Relaxed crystal structures

BeZrO3 (R-3c), relaxed in r2SCAN:
{"group": "R-3c", "cell": {"a": 4.951, "c": 15.055}, "sites": [["Zr", "6b", 0, 0, 0], ["Be", "6a", 0, 0, 0.25], ["O", "18e", 0.3138, 0, 0.25]]}

ZrSn3O8 (Immm), relaxed in r2SCAN:
{"group": "Immm", "cell": {"a": 6.794, "b": 6.758, "c": 6.437}, "sites": [["Zr", "2a", 0, 0, 0], ["Sn", "2c", 0.5, 0.5, 0], ["Sn", "4j", 0.5, 0, 0.2481], ["O", "4e", 0.3068, 0, 0], ["O", "4f", 0.1935, 0.5, 0], ["O", "8l", 0, 0.1957, 0.2536]]}

HfSn3O8 (Immm), relaxed in r2SCAN:
{"group": "Immm", "cell": {"a": 6.777, "b": 6.752, "c": 6.417}, "sites": [["Hf", "2a", 0, 0, 0], ["Sn", "2c", 0.5, 0.5, 0], ["Sn", "4j", 0.5, 0, 0.2483], ["O", "4e", 0.3059, 0, 0], ["O", "4f", 0.1939, 0.5, 0], ["O", "8l", 0, 0.1953, 0.2517]]}

ZrSn3O8 (P2/c), relaxed in r2SCAN:
{"group": "P2/c", "cell": {"a": 9.607, "b": 5.737, "c": 5.243, "beta": 89.15}, "sites": [["Zr", "2e", 0, 0.1784, 0.25], ["Sn", "2f", 0.5, 0.1652, 0.25], ["Sn", "4g", 0.2536, 0.6667, 0.2576], ["O", "4g", 0.1391, 0.3951, 0.434], ["O", "4g", 0.6333, 0.3917, 0.4163], ["O", "4g", 0.3861, 0.8935, 0.0811], ["O", "4g", 0.885, 0.892, 0.0816]]}
